Relaxed structures: Hg0.25Zn0.4375Mg0.3125S/Hg0.0625Zn0.9375Se on GaAs(001)

Each layer is strained to the substrate's lattice, and an alloy is one quasirandom cell.

Bulk Hg0.25Zn0.4375Mg0.3125S, strained in its (001) plane (4 Hg, 5 Mg, 16 S and 7 Zn atoms), relaxed in r2SCAN+rVV10:
32
Lattice="7.9917 0 0 0 7.9917 0 0 0 10.99" pbc="T T T"
Mg 4.053 0.001 0.711
Zn 7.924 0.012 0.719
Mg 4.052 3.997 0.737
Mg 7.939 4 0.738
S 1.928 0.081 1.925
S 1.999 3.906 2.027
S 6.065 0.006 2.143
S 5.999 3.996 2.227
Hg 1.948 6.029 3.442
Zn 6.033 6.025 3.44
Mg 1.948 1.954 3.488
Zn 6.028 1.973 3.465
S 4.067 1.845 4.733
S 4.127 6.113 4.761
S 7.903 2.004 4.877
S 7.858 6.001 4.893
Zn 7.932 0.003 6.147
Hg 4.086 3.974 6.138
Zn 7.925 4.012 6.148
Zn 4.076 7.972 6.144
S 2.01 7.989 7.284
S 1.878 4.01 7.412
S 6 7.922 7.506
S 6.14 4.057 7.645
Hg 1.953 1.957 8.926
Mg 6.002 1.951 8.876
Zn 6.028 6.029 8.906
Hg 1.975 6.048 8.953
S 4.079 2.004 10.332
S 4.145 5.992 10.304
S 7.879 1.941 10.407
S 7.855 6.071 10.386

A superlattice of the two layers (7 Hg, 9 Mg, 24 S, 24 Se and 32 Zn atoms), relaxed in r2SCAN:
96
Lattice="7.9917 0 0 0 7.9917 0 0 0 33.6281" pbc="T T T"
Zn 7.964 0.024 0.645
Mg 4.037 0.012 0.719
Mg 7.964 3.988 0.729
Mg 4.029 3.984 0.802
S 1.92 0.106 1.936
S 6.092 0.004 2.084
S 1.98 3.89 2.075
S 6.019 3.987 2.209
Zn 6.038 1.958 3.446
Hg 1.934 6.042 3.435
Zn 6.035 6.027 3.414
Mg 1.941 1.951 3.518
S 4.077 1.842 4.72
S 4.128 6.11 4.74
S 7.892 1.993 4.88
S 7.844 5.992 4.884
Hg 4.076 3.973 6.133
Zn 7.915 4.004 6.146
Zn 4.073 7.967 6.128
Zn 7.918 7.979 6.139
S 2 7.98 7.265
S 1.868 3.997 7.413
S 5.994 7.926 7.498
S 6.133 4.057 7.647
Hg 1.926 1.935 8.926
Mg 6.015 1.95 8.87
Hg 1.943 6.048 8.946
Zn 6.024 6.039 8.903
S 4.075 1.97 10.296
S 4.127 6.015 10.268
S 7.865 1.924 10.429
S 7.836 6.09 10.398
Mg 4.043 3.996 11.618
Mg 7.915 4.01 11.706
Mg 4.044 7.985 11.696
Zn 7.904 0.011 11.771
S 1.943 0.064 12.941
S 2.015 3.915 12.908
S 5.939 3.999 13.14
S 6.012 7.991 13.184
Mg 2.013 2.011 14.401
Zn 5.966 2.023 14.444
Hg 2.033 5.977 14.41
Zn 5.969 5.97 14.43
S 7.94 2.137 15.685
S 4.042 1.997 15.802
S 7.873 5.861 15.76
S 4.12 5.993 15.875
Zn 4.04 0.022 17.095
Hg 7.978 0.027 17.111
Zn 4.031 3.976 17.116
Zn 7.958 3.974 17.114
Se 1.997 3.99 18.501
Se 2.127 0.003 18.61
Se 5.996 3.983 18.575
Se 5.883 0.008 18.676
Zn 2.019 2.025 19.974
Zn 5.982 2.023 20.025
Zn 2.017 5.965 19.962
Zn 5.979 5.966 20.007
Se 0.019 2 21.393
Se 3.986 2.008 21.422
Se 0.015 5.995 21.382
Se 3.986 5.986 21.411
Zn 0.016 4.001 22.807
Zn 3.996 4 22.812
Zn 0.014 7.991 22.815
Zn 3.995 7.99 22.821
Se 2.005 0.002 24.246
Se 5.998 0.002 24.234
Se 2.017 3.998 24.213
Se 5.99 3.998 24.2
Zn 2.028 2.017 25.642
Zn 5.97 2.018 25.635
Zn 2.028 5.978 25.637
Zn 5.971 5.977 25.631
Se 0.004 2.12 26.988
Se 0.004 5.88 26.982
Se 4 2.004 27.099
Se 3.999 5.995 27.092
Hg 0.015 0.001 28.535
Zn 3.994 0 28.514
Zn 0.015 4.005 28.532
Zn 3.996 4.004 28.534
Se 6.006 4.008 29.945
Se 1.999 4.001 29.971
Se 2.129 7.99 30.079
Se 5.874 7.986 30.052
Zn 2.02 2.023 31.436
Zn 5.976 2.026 31.386
Zn 2.021 5.97 31.446
Zn 5.985 5.972 31.416
Se 4.022 2.035 32.831
Se 7.971 1.976 32.797
Se 7.986 6.03 32.834
Se 4.015 5.958 32.86
